Relaxed surfaces of WCaO4 (Pbcn)

Miller indices refer to the conventional cell with roughly a = 5.2 Å, b = 12.1 Å, c = 5.2 Å. A slab's termination, or an adsorbate's site, needn't be the most stable one. Unless it was free, the lattice is the bulk crystal's, which may come from another functional.

A (111) slab (16 Ca, 64 O and 16 W atoms), relaxed in r2SCAN:
96
Lattice="7.3984 0 0 -3.708 12.3415 0 0 0 28.537" pbc="T T F"
O 0.5 2.303 6.818
O 2.711 10.591 7.663
O 4.503 5.771 7.959
O 2.854 1.724 8.29
O 1.163 8.331 8.318
W 0.778 3.002 8.368
O 4.434 8.481 8.36
O 2.067 4.288 8.509
Ca 4.346 3.539 8.648
O -0.669 4 8.669
W 2.745 9.167 8.663
Ca -0.883 9.437 8.803
O -2.255 11.527 8.963
O 0.397 11.532 9.06
W 2.761 0.305 9.401
Ca 2.786 12.234 9.416
Ca 0.93 6.134 9.483
W 4.598 6.531 9.518
O 0.65 1.721 9.702
O -1.096 7.225 9.738
O 2.932 7.217 9.959
O 4.845 1.654 10.084
O 2.713 9.96 10.259
O 4.591 5.02 10.477
O -0.961 9.605 11.127
O 2.685 0.535 11.214
O 0.89 4.638 11.376
O 6.557 0.391 11.714
O 0.727 7.345 11.709
W 4.684 1.91 11.898
O 4.828 7.345 11.905
Ca 0.932 2.215 11.991
O 3.323 3.019 12.125
W -0.918 8.09 12.064
Ca 2.766 8.401 12.158
O 5.995 3.005 12.342
O 1.413 10.41 12.727
O 4.101 10.374 12.812
Ca 4.617 5.023 12.894
W 0.93 5.343 13.003
Ca -0.924 11.236 12.958
W 2.76 11.494 13.071
O 2.575 6.124 13.199
O 4.514 0.675 13.258
O -0.728 6.062 13.358
O 1.028 0.535 13.658
O -0.845 8.798 13.677
O 1.002 3.835 13.918
O 2.688 8.506 14.619
O 4.536 3.544 14.86
O 2.662 11.806 14.878
O 4.418 6.28 15.179
O 1.115 6.217 15.338
O -0.823 11.666 15.279
W 0.931 0.847 15.466
W 2.761 6.998 15.534
Ca 4.615 1.105 15.579
Ca -0.927 7.318 15.643
O -0.411 1.967 15.725
O 2.278 1.932 15.81
O -2.305 9.336 16.195
Ca 0.924 3.941 16.379
O 0.367 9.323 16.412
W 4.608 4.251 16.473
Ca 2.758 10.126 16.546
O -1.138 4.997 16.632
W -0.994 10.431 16.639
O 2.964 4.996 16.828
O -2.867 11.951 16.823
O 2.801 7.704 17.161
O 1.005 11.806 17.323
O 4.651 2.736 17.41
O -0.901 7.322 18.06
O 0.977 2.382 18.278
O -1.154 10.688 18.453
O 0.759 5.124 18.578
O 4.786 5.117 18.799
O 3.041 10.621 18.835
W -0.908 5.811 19.019
Ca 0.904 0.108 19.121
Ca 2.76 6.207 19.054
W 0.929 12.036 19.136
O 3.293 0.809 19.477
O 5.945 0.815 19.574
Ca 4.573 2.905 19.734
W 0.946 3.175 19.874
O 4.36 8.342 19.868
Ca -0.655 8.802 19.889
O 1.623 8.054 20.028
O -0.743 3.86 20.177
O 2.528 4.011 20.219
W 2.912 9.34 20.169
O 0.836 10.618 20.247
O -0.812 6.571 20.578
O 0.979 1.751 20.874
O 3.191 10.038 21.719

A (010) slab (4 Ca, 16 O and 4 W atoms), relaxed in r2SCAN:
24
Lattice="5.2377 0 0 0 5.2252 0 0 0 25.5435" pbc="T T F"
O 4.972 0.961 7.505
O 2.884 4.264 7.505
W 3.928 0 8.541
Ca 1.309 2.613 8.479
O 2.854 1.203 9.415
O 5.003 4.022 9.415
O 0.274 1.285 10.207
O 2.345 3.94 10.207
W 1.309 0 10.998
Ca 3.928 2.613 11.298
O 2.349 0.86 12.137
O 0.269 4.365 12.137
O 4.968 1.753 13.406
O 2.888 3.473 13.406
Ca 1.309 0 14.245
W 3.928 2.613 14.546
O 2.893 1.328 15.336
O 4.964 3.898 15.336
O 0.235 1.409 16.128
O 2.384 3.816 16.128
W 1.309 2.613 17.002
Ca 3.928 0 17.065
O 2.353 1.651 18.039
O 0.266 3.574 18.039

A (221) slab (24 Ca, 96 O and 24 W atoms), relaxed in r2SCAN:
144
Lattice="11.7062 0 0 2.3323 12.6685 0 0 0 28.8264" pbc="T T F"
O 4.46 9.949 7.431
O 11.971 6.155 7.528
O 13.423 10.313 8.019
O 9.442 0.105 8.133
O 0.751 3.447 8.095
O 2.784 1.523 8.246
Ca 12.137 8.388 8.211
Ca 10.568 2.176 8.309
O 2.575 7.851 8.674
W 3.72 9.284 8.841
O 0.203 0.322 8.949
O 10.09 4.387 8.907
W 2.275 2.996 9.025
W 12.932 11.768 8.993
O 3.794 3.995 9.124
W 11.59 5.408 9.07
O 11.058 10.168 9.226
O 5.053 8.422 9.652
O 7.533 6.946 9.761
O 11.172 6.964 9.861
O 1.444 4.981 9.991
Ca 3.444 6.2 10.133
O 3.346 10.601 10.067
O 8.594 11.192 10.125
Ca 4.656 12.65 10.066
Ca 5.645 3.098 10.326
Ca 7.177 9.227 10.295
O 4.588 0.91 10.378
O 9.77 2.193 10.422
O 7.665 4.208 10.376
O 1.851 2.317 10.62
O 12.513 11.668 10.774
O 7.136 1.187 11.019
O 5.407 5.382 11.045
W 10.585 10.083 10.979
W 9.266 3.749 11.149
O 9.329 8.837 11.133
W 8.205 12.623 11.165
W 7.028 6.25 11.274
O 6.209 11.118 11.34
O 10.814 4.697 11.392
O 11.894 9.173 11.75
O 2.796 7.805 11.8
O 6.599 7.787 12.074
Ca 9.36 0.687 12.236
O 8.557 5.744 12.183
Ca 10.525 7.04 12.197
Ca 2.383 10.248 12.187
O 10.176 11.443 12.16
Ca 1.099 3.912 12.302
O 3.96 12.251 12.273
O 3.093 5.139 12.386
O 5.094 3.077 12.565
O 11.573 1.821 12.728
O 8.84 3.088 12.73
O 7.773 12.523 12.952
W 5.832 10.98 13.143
O 12.49 6.243 13.178
O 4.558 9.762 13.249
W 4.622 4.635 13.293
O 2.445 2.111 13.437
W 2.337 7.189 13.399
W 1.169 0.896 13.475
O 6.188 5.533 13.546
O 13.298 11.979 13.579
O 7.15 10.037 13.852
O 9.894 8.653 13.956
O 1.89 8.723 14.144
O 3.881 6.67 14.258
O 8.582 0.377 14.45
Ca 5.864 7.944 14.363
Ca 9.361 11.106 14.366
O 5.456 12.291 14.376
Ca 4.678 1.563 14.46
Ca 8.174 4.725 14.464
O 10.157 5.998 14.568
O 12.149 3.946 14.683
O 4.145 4.015 14.87
O 6.888 2.632 14.974
O 0.74 0.689 15.247
O 7.851 7.136 15.281
W 11.702 5.48 15.428
O 11.594 10.557 15.389
W 12.869 11.772 15.351
W 9.416 8.034 15.534
O 9.481 2.906 15.578
O 1.549 6.426 15.648
W 8.206 1.688 15.684
O 6.265 0.145 15.875
O 5.199 9.581 16.097
O 2.466 10.847 16.099
O 8.945 9.592 16.261
O 10.946 7.529 16.441
Ca 12.94 8.756 16.524
O 10.078 0.417 16.553
Ca 11.655 2.421 16.639
Ca 3.514 5.629 16.629
O 5.481 6.924 16.644
Ca 4.679 11.981 16.591
O 3.863 1.226 16.666
O 7.44 4.882 16.752
O 11.243 4.863 17.026
O 2.145 3.495 17.077
O 3.225 7.971 17.434
O 7.83 1.55 17.486
W 7.011 6.418 17.553
W 5.834 0.045 17.661
O 4.71 3.832 17.694
W 4.773 8.919 17.678
W 3.453 2.585 17.848
O 8.631 7.287 17.782
O 6.903 11.482 17.807
O 1.526 1.001 18.052
O 12.187 10.352 18.206
O 6.374 8.46 18.45
O 4.268 10.476 18.405
O 9.451 11.759 18.449
Ca 6.862 3.441 18.531
Ca 8.394 9.571 18.501
O 5.445 1.477 18.701
Ca 10.594 6.468 18.693
Ca 9.383 0.018 18.76
O 10.692 2.067 18.76
O 12.594 7.687 18.835
O 2.866 5.705 18.965
O 6.506 5.723 19.065
O 8.986 4.247 19.174
O 2.981 2.501 19.6
O 10.245 8.673 19.702
W 1.106 0.9 19.834
W 2.449 7.26 19.756
W 11.763 9.673 19.801
O 3.948 8.282 19.92
O 13.835 12.347 19.877
W 10.318 3.385 19.985
O 11.463 4.818 20.152
Ca 3.47 10.493 20.517
Ca 1.901 4.281 20.615
O 11.255 11.145 20.58
O 13.287 9.221 20.732
O 4.596 12.564 20.693
O 0.616 2.356 20.808
O 2.068 6.513 21.298
O 9.579 2.72 21.395

A (110) slab (12 Ca, 48 O and 12 W atoms), relaxed in r2SCAN:
72
Lattice="5.2377 0 0 0 12.8814 0 0 0 28.1546" pbc="T T F"
O 3.148 4.638 7.403
O 4.709 11.079 7.403
Ca 3.723 2.417 7.919
Ca 4.133 8.858 7.919
O 2.747 0.28 8.063
O 5.11 6.72 8.063
O 0.071 0.873 8.336
O 2.548 7.313 8.336
W 3.988 5.446 8.723
W 3.869 11.887 8.723
O 4.962 4.01 9.161
O 2.895 10.45 9.161
O 2.16 2.481 9.501
O 0.459 8.922 9.501
W 1.184 1.006 9.789
W 1.435 7.447 9.789
O 2.847 5.605 10.177
O 5.009 12.046 10.177
O 0.299 6.261 10.603
O 2.32 12.702 10.603
O 0.199 1.705 11.079
Ca 1.299 4.045 11.081
O 2.419 8.145 11.079
Ca 1.32 10.486 11.081
Ca 3.869 0.27 12.3
O 2.89 2.563 12.329
Ca 3.987 6.711 12.3
O 4.966 9.003 12.329
O 5.002 4.485 12.802
O 2.854 10.926 12.802
O 2.405 5.138 13.082
O 0.214 11.578 13.082
W 3.901 3.256 13.599
W 3.955 9.697 13.599
O 4.892 1.84 13.963
O 2.965 8.281 13.963
O 2.273 0.362 14.192
O 0.346 6.802 14.192
W 1.337 5.386 14.556
W 1.282 11.827 14.556
O 2.833 3.505 15.073
O 5.023 9.945 15.073
O 0.235 4.157 15.353
O 2.384 10.598 15.353
O 2.347 6.08 15.826
O 0.271 12.52 15.826
Ca 1.251 1.932 15.855
Ca 1.368 8.372 15.855
O 2.818 0.497 17.075
Ca 3.939 4.597 17.073
O 5.038 6.938 17.075
Ca 3.918 11.038 17.073
O 4.939 2.381 17.552
O 2.917 8.822 17.552
O 2.391 3.037 17.978
O 0.228 9.478 17.978
W 3.802 1.195 18.365
W 4.054 7.636 18.365
O 3.077 6.161 18.653
O 4.779 12.602 18.653
O 0.276 4.633 18.994
O 2.343 11.073 18.994
W 1.25 3.196 19.432
W 1.369 9.637 19.432
O 2.69 1.329 19.819
O 5.167 7.77 19.819
O 0.128 1.922 20.092
O 2.491 8.363 20.092
Ca 1.514 6.225 20.236
Ca 1.104 12.666 20.236
O 2.09 4.004 20.752
O 0.529 10.445 20.752

A (211) slab (20 Ca, 80 O and 20 W atoms), relaxed in r2SCAN:
120
Lattice="11.7062 0 0 -4.687 12.0039 0 0 0 27.0592" pbc="T T F"
O 0.374 2.162 7.161
O -2.506 11.766 7.225
O 5.166 3.592 7.767
Ca 1.34 4.057 7.938
O 3.148 5.501 7.914
O 2.59 8.256 7.878
O 6.495 11.69 8.047
W 1.271 0.935 8.107
O 2.582 2.123 8.593
W 4.667 4.937 8.768
O 0.767 6.185 8.884
O 6.184 5.906 9.013
Ca 2.677 10.306 8.971
O 8.586 0.276 9.064
W 2.215 7.218 9.244
Ca 4.75 1.86 9.335
O 4.806 9.763 9.438
W 6.065 11.044 9.66
O 6.987 2.588 9.752
O 0.904 0.448 9.919
O 0.398 3.776 9.992
Ca 8.021 4.759 10.041
O 3.798 6.673 10.066
O 4.281 3.993 10.238
O -1.861 8.636 10.166
O 7.27 9.867 10.234
O 1.432 11.916 10.173
W 8.272 1.499 10.344
O -1.675 5.818 10.284
O 1.73 8.59 10.299
O 9.559 2.704 10.426
Ca 5.814 7.841 10.451
W -0.091 5.191 10.963
Ca -2.395 10.827 11.009
O 10.214 0.077 11.094
O 7.763 6.808 11.208
O 3.912 0.842 11.279
O 1.449 6.084 11.392
Ca 0.041 1.966 11.517
W -2.336 7.684 11.539
O -0.177 10.253 11.893
W 1.103 11.461 11.936
O 7.792 1.03 12.05
O 2.208 2.999 12.157
O 7.469 4.267 12.242
Ca 3.439 5.164 12.164
O -0.533 4.291 12.419
O -0.825 7.031 12.357
O 5.184 9.084 12.393
O 2.45 10.425 12.429
O 5.455 6.345 12.463
O 1.599 0.367 12.629
Ca 1.137 8.251 12.625
O -2.831 9.033 12.595
W 3.495 1.933 12.714
O 4.786 3.121 12.883
W 6.99 5.665 13.237
Ca 4.681 11.389 13.204
O 5.434 0.538 13.38
O 3.15 7.324 13.359
O 10.937 1.283 13.679
O 8.534 6.501 13.701
W 4.694 8.16 13.822
Ca 7.003 2.437 13.856
O 6.898 10.704 14.176
W -3.517 11.893 14.345
O 3.066 1.454 14.43
Ca -1.159 5.575 14.434
O 2.808 4.792 14.465
O 9.234 3.4 14.63
O 6.228 7.481 14.596
O 0.51 9.534 14.641
O 6.5 4.742 14.667
O 0.802 6.794 14.702
O 4.215 9.558 14.817
Ca 8.245 8.662 14.895
O -2.23 10.827 14.902
O 8.579 0.792 15.009
W 10.581 2.364 15.123
O 0.154 3.572 15.166
W 2.314 6.141 15.521
Ca -0.063 11.859 15.542
O -1.471 7.741 15.668
O 0.752 0.98 15.78
O 3.921 7.017 15.851
O 6.157 1.744 15.965
Ca 2.373 2.998 16.05
W 0.069 8.635 16.096
Ca 5.87 5.984 16.609
O 2.125 11.121 16.633
W 8.099 0.322 16.715
O 4.414 3.958 16.825
O -1.752 5.235 16.761
O 1.653 8.007 16.776
O 7.402 9.832 16.821
O 10.252 1.91 16.887
O 1.838 5.189 16.893
O 7.886 7.152 16.993
Ca 3.663 9.067 17.018
O 3.761 1.374 17.14
O -0.421 10.049 17.068
O 4.697 11.237 17.308
W 5.619 2.781 17.399
O 6.878 4.062 17.621
Ca 6.934 11.966 17.725
W -2.238 6.607 17.815
O 7.785 1.545 17.996
O 5.5 7.919 18.046
Ca 9.007 3.519 18.088
O -0.79 7.64 18.175
W 7.017 8.889 18.291
O -2.605 11.702 18.467
W 3.394 0.887 18.952
O 5.189 2.135 19.012
O -3.171 8.324 19.145
Ca -1.362 9.768 19.122
O 9.094 5.569 19.182
O 6.518 10.233 19.293
O 2.483 2.059 19.834
O -0.396 11.663 19.898

A (201) slab (20 Ca, 80 O and 20 W atoms), relaxed in r2SCAN:
120
Lattice="11.7062 0 0 0 11.774 0 0 0 28.0339" pbc="T T F"
O 6.822 11.762 7.555
O 0.359 8.19 7.698
O 5.056 2.375 7.959
O 10.222 6.136 8.342
O 4.137 11.549 8.384
W 5.92 0.968 8.65
O 9.806 3.527 8.756
W 11.654 7.029 8.955
Ca 0.355 10.114 9.005
Ca 6.07 4.048 9.09
O 7.24 2.009 9.382
O 7.771 5.482 9.407
O 1.51 6.179 9.38
O 1.609 0.204 9.52
O 2.441 9.43 9.467
W 9.407 4.807 9.876
O 7.484 8.258 9.872
W 3.708 10.66 9.884
Ca 9.427 1.697 10.089
Ca 3.417 7.403 10.193
O 11.24 8.268 10.195
O 4.886 9.37 10.232
O 5.544 0.174 10.366
O 5.421 6.163 10.385
O 0.011 2.349 10.579
O 10.82 11.41 10.553
O 10.914 5.587 10.674
W 1.29 1.189 10.997
W 6.98 7.023 10.987
O 5.136 3.484 11.069
Ca 1.137 4.473 11.135
O 8.968 3.681 11.219
Ca 6.949 10.182 11.16
O 2.591 2.355 11.27
O 3.193 11.412 11.496
O 3.13 5.54 11.697
O 8.49 6.312 11.741
O 8.571 0.339 11.795
O 9.184 9.464 11.944
Ca 4.741 1.384 12.228
W 10.47 10.642 12.196
W 4.636 4.668 12.297
Ca 10.479 7.378 12.279
O 6.405 8.102 12.291
O 2.78 8.226 12.271
O 0.8 0.426 12.589
O 0.104 9.56 12.576
O 6.142 5.45 12.915
O 0.796 6.251 12.861
O 6.258 11.396 13.037
O 6.903 2.313 13.073
O 0.524 3.555 13.281
W 8.204 1.166 13.403
Ca 8.196 4.435 13.413
Ca 2.322 10.342 13.433
O 4.115 3.529 13.534
W 2.31 7.055 13.522
O 9.499 2.319 13.738
O 10.105 11.473 13.795
O 10.194 5.524 13.947
O 3.845 6.25 14.087
O 3.933 0.301 14.239
O 4.54 9.455 14.296
W 0.022 4.719 14.512
O 9.924 8.245 14.5
Ca 0.011 1.432 14.601
Ca 5.843 7.339 14.621
W 5.835 10.608 14.631
O 1.808 8.219 14.753
O 7.78 0.378 14.997
O 7.136 9.461 14.961
O 7.897 6.324 15.119
O 1.536 5.523 15.173
O 1.533 11.348 15.445
O 2.228 2.214 15.458
O 7.633 3.672 15.743
W 9.402 7.106 15.737
W 3.569 1.132 15.838
O 11.259 3.548 15.763
Ca 3.56 4.396 15.755
Ca 9.298 10.39 15.806
O 4.854 2.31 16.09
O 5.468 11.435 16.239
O 5.549 5.462 16.293
O 10.908 6.234 16.337
O 10.846 0.362 16.538
O 5.07 8.093 16.815
O 11.447 9.419 16.764
Ca 7.089 1.592 16.874
Ca 1.195 7.301 16.899
W 7.058 4.751 17.047
O 8.902 8.29 16.965
W 1.043 10.585 17.037
O 3.125 6.187 17.36
O 3.219 0.364 17.48
O 2.322 9.425 17.455
O 8.618 5.611 17.649
O 8.494 11.6 17.668
O 9.152 2.404 17.802
O 2.799 3.506 17.839
Ca 10.622 4.371 17.841
Ca 4.612 10.077 17.944
W 10.331 1.114 18.15
O 6.555 3.516 18.162
W 4.632 6.967 18.158
O 0.723 11.57 18.514
O 11.598 2.344 18.567
O 6.267 6.292 18.627
O 0.822 5.595 18.654
O 6.799 9.765 18.652
Ca 7.968 7.726 18.944
Ca 1.977 1.66 19.029
W 2.385 4.746 19.079
O 4.232 8.247 19.278
W 8.119 10.806 19.384
O 9.902 0.225 19.65
O 3.817 5.638 19.692
O 8.983 9.399 20.075
O 1.973 3.584 20.336
O 7.217 0.012 20.479
